Relaxed structures: In0.5Al0.0625Ga0.4375As/Al0.625Ga0.375As0.5Sb0.5 on InP(001)

Each layer is strained to the substrate's lattice, and an alloy is one quasirandom cell.

A superlattice of the two layers (Al14As36Ga20In14Sb12), relaxed in r2SCAN:
96
Lattice="8.3226 0 0 0 8.3226 0 0 0 35.2772" pbc="T T T"
Ga 4.142 4.258 0.623
In 0.014 4.189 0.743
In 4.119 8.233 0.705
In 0.055 8.295 0.79
As 6.103 4.185 2.099
As 2.216 4.269 2.182
As 6.225 8.319 2.237
As 2.113 8.216 2.37
In 2.142 2.133 3.729
In 6.174 2.131 3.721
Ga 2.131 6.188 3.733
In 6.207 6.207 3.746
As 0.114 6.128 5.133
As 8.319 2.195 5.215
As 4.058 6.235 5.258
As 4.158 2.082 5.375
Ga 0.039 4.188 6.625
In 0.034 8.298 6.626
Ga 4.134 4.191 6.656
Ga 4.122 8.287 6.664
As 6.251 4.268 7.939
As 2.084 4.161 8.046
As 6.138 8.219 8.049
As 2.179 0.005 8.154
Ga 2.115 6.208 9.447
Al 6.209 6.204 9.433
Ga 2.119 2.121 9.464
In 6.208 2.121 9.452
As 8.318 6.234 10.715
As 0.108 2.084 10.841
As 4.164 6.127 10.846
As 4.055 2.197 10.965
In 0.035 8.276 12.334
In 4.134 8.287 12.349
In 0.037 4.203 12.355
Ga 4.114 4.203 12.39
As 6.15 4.162 13.767
As 6.253 0.008 13.853
As 2.163 4.274 13.9
As 2.078 8.208 13.941
In 2.081 2.078 15.357
In 6.239 2.111 15.385
Ga 2.1 6.244 15.384
In 6.227 6.22 15.371
As 0.103 6.241 16.831
As 4.147 2.064 16.94
As 4.062 6.247 16.862
As 0.013 2.088 16.955
Ga 0.099 4.206 18.237
Al 4.057 4.169 18.201
Al 0.023 8.289 18.249
Ga 4.136 8.302 18.26
As 2.083 8.307 19.637
As 6.235 8.272 19.603
As 2.098 4.179 19.664
Sb 6.234 4.19 19.682
Ga 6.243 1.941 21.044
Ga 2.085 2.072 20.978
Al 2.158 6.256 21.035
Ga 6.166 6.363 21.158
As 4.116 6.296 22.534
Sb 0.026 2.033 22.581
Sb 4.139 2.048 22.577
Sb 0.03 6.284 22.601
Al 4.156 4.302 23.966
Al 8.311 4.156 24.116
Al 4.052 8.202 24.09
Ga 0.117 -0.001 24.217
Sb 2.12 4.189 25.629
Sb 6.187 4.205 25.638
As 2.128 8.276 25.626
Sb 6.218 8.289 25.616
Al 2.189 1.953 27.043
Al 6.11 2.074 27.161
Al 2.084 6.352 27.157
Al 6.249 6.26 27.275
Sb 0.026 2.046 28.57
As 4.11 2.035 28.566
As 0.042 6.297 28.584
As 4.128 6.28 28.559
Al 4.048 4.161 29.85
Ga 0.12 4.268 29.975
Ga 4.155 8.313 29.99
Al 0.005 8.22 30.123
As 2.134 4.197 31.375
Sb 6.213 4.176 31.354
As 2.135 8.288 31.418
As 6.187 8.277 31.425
Ga 2.107 2.093 32.706
Ga 6.226 1.992 32.809
Al 2.215 6.23 32.814
Ga 6.094 6.296 32.898
Sb 0.008 6.264 34.236
Sb 0.04 2.059 34.279
Sb 4.129 2.142 34.352
As 4.127 6.18 34.362
